Relaxed surfaces of SrNpN2 (R-3m)

Miller indices refer to the conventional cell with roughly a = 3.6 Å, c = 17.9 Å. A slab's termination, or an adsorbate's site, needn't be the most stable one. Unless it was free, the lattice is the bulk crystal's, which may come from another functional.

A (10-14) slab (10 N, 5 Np and 5 Sr atoms, net moment 15 μB), relaxed in r2SCAN:
20
Lattice="3.5669 0 0 0 7.2816 0 0 0 25.908" pbc="T T F"
Sr 1.783 1.988 7.713
N 0 4.092 7.893
Np 1.783 5.607 7.928
N 0 7.2 8.074
N 1.783 5.805 10.186
Np 0 0.144 10.376
Sr 0 3.74 10.399
N 1.783 1.707 10.535
N 0 0.308 12.785
Np 1.783 1.894 12.954
Sr 1.783 5.534 12.954
N 0 3.479 13.123
N 1.783 2.08 15.373
Sr 0 0.047 15.509
Np 0 3.643 15.532
N 1.783 5.264 15.722
N 0 3.868 17.833
Np 1.783 5.462 17.98
N 0 6.976 18.015
Sr 1.783 1.799 18.195

A (0001) slab (12 N, 6 Np and 6 Sr atoms, net moment 18 μB), relaxed in r2SCAN:
24
Lattice="3.5669 0 0 0 6.1781 0 0 0 33.4144" pbc="T T F"
Sr 0 0.24 7.901
N 1.783 5.444 9.489
N 0 1.888 9.756
Np 0 4.089 10.577
Np 1.783 1.035 10.819
N 1.783 3.093 11.881
N 0 0.012 11.954
Sr 0 2.074 13.733
Sr 1.783 5.126 13.698
N 1.783 1.034 15.471
N 0 4.118 15.48
Np 0 0 16.707
Np 1.783 3.089 16.707
N 0 2.06 17.934
N 1.783 5.144 17.943
Sr 1.783 1.053 19.717
Sr 0 4.105 19.682
N 1.783 3.085 21.533
N 0 6.166 21.461
Np 1.783 5.143 22.595
Np 0 2.089 22.837
N 0 4.29 23.658
N 1.783 0.734 23.926
Sr 0 5.938 25.513

A (10-17) slab (12 N, 6 Np and 6 Sr atoms, net moment 16.5 μB), relaxed in r2SCAN with the first 8 atoms held:
24
Lattice="3.5669 0 0 -1.7835 9.3814 0 0 0 26.5529" pbc="T T F"
Sr 0 4.747 11.654
N 1.783 2.815 12.365
Np 0 1.243 12.643
N 0 9.052 12.921
Sr 1.783 7.12 13.632
N 0 5.188 14.342
Np 1.783 3.616 14.62
N 0 2.044 14.898
Sr 1.803 8.957 7.551
N 0.036 7.396 8.459
Np 1.764 5.817 8.801
N 0.013 4.447 9.177
Sr 1.785 2.393 9.551
N 0.009 0.446 10.269
Np 0.002 8.284 10.655
N 1.785 6.666 10.902
Sr 1.781 0.137 15.551
N 1.803 7.557 16.303
Np 0.043 5.961 16.635
N 1.761 4.336 16.786
Sr -0.059 2.611 17.654
N 1.42 0.476 18.102
Np 1.781 8.432 18.44
N 0.268 7.194 18.625

A (10-11) slab (16 N, 8 Np and 8 Sr atoms, net moment 24 μB), relaxed in r2SCAN:
32
Lattice="6.3481 0 0 2.0042 6.8466 0 0 0 27.5785" pbc="T T F"
Sr 2.435 6.748 7.594
N 2.463 0.92 8.682
N 3.593 4.809 8.669
Np 4.096 2.556 9.241
Np 5.254 5.915 9.32
N 5.054 0.367 9.764
N 5.855 3.826 10.072
Sr 0.966 1.602 10.638
Sr 1.985 4.981 10.659
N 3.318 2.745 11.311
N 4.391 6.16 11.456
Np 4.195 0.635 12.298
Np 5.159 4.068 12.291
N 6.005 1.927 13.093
N 7.03 5.398 13.061
Sr 1.99 3.123 13.784
Sr 3.021 6.56 13.794
N 3.349 0.91 14.485
N 4.328 4.286 14.518
Np 5.16 2.201 15.28
Np 6.2 5.615 15.287
N 6.968 3.524 16.122
N 6.036 0.091 16.268
Sr 2.041 1.234 16.94
Sr 3.026 4.702 16.92
N 5.503 5.857 17.507
N 4.301 2.47 17.815
Np 5.258 0.281 18.338
Np 6.105 3.768 18.258
N 6.891 1.917 18.897
N 7.765 4.874 18.91
Sr 2.575 2.936 19.985

A (1 0 -1 10) slab (14 N, 7 Np and 7 Sr atoms, net moment 21 μB), relaxed in r2SCAN:
28
Lattice="3.5669 0 0 0 11.9199 0 0 0 25.807" pbc="T T F"
N 0 1.901 8.107
Sr 0 6.178 8.12
Np 1.783 0.626 8.418
N 0 11.213 9.014
N 1.783 4.869 9.314
Sr 1.783 9.264 9.668
Np 0 3.279 9.801
N 1.783 1.78 10.39
N 0 7.468 10.706
Np 1.783 5.997 11.297
Sr 0 11.906 11.451
N 0 4.433 11.82
N 1.783 10.113 12.398
Sr 1.783 2.668 12.903
Np 0 8.628 12.903
N 1.783 7.144 13.409
N 0 0.904 13.987
Sr 0 5.351 14.356
Np 1.783 11.259 14.51
N 0 9.789 15.101
N 1.783 3.557 15.417
Np 0 2.058 16.006
Sr 1.783 7.993 16.139
N 1.783 0.468 16.493
N 0 6.044 16.793
Np 1.783 4.711 17.389
N 0 3.435 17.7
Sr 0 11.078 17.687
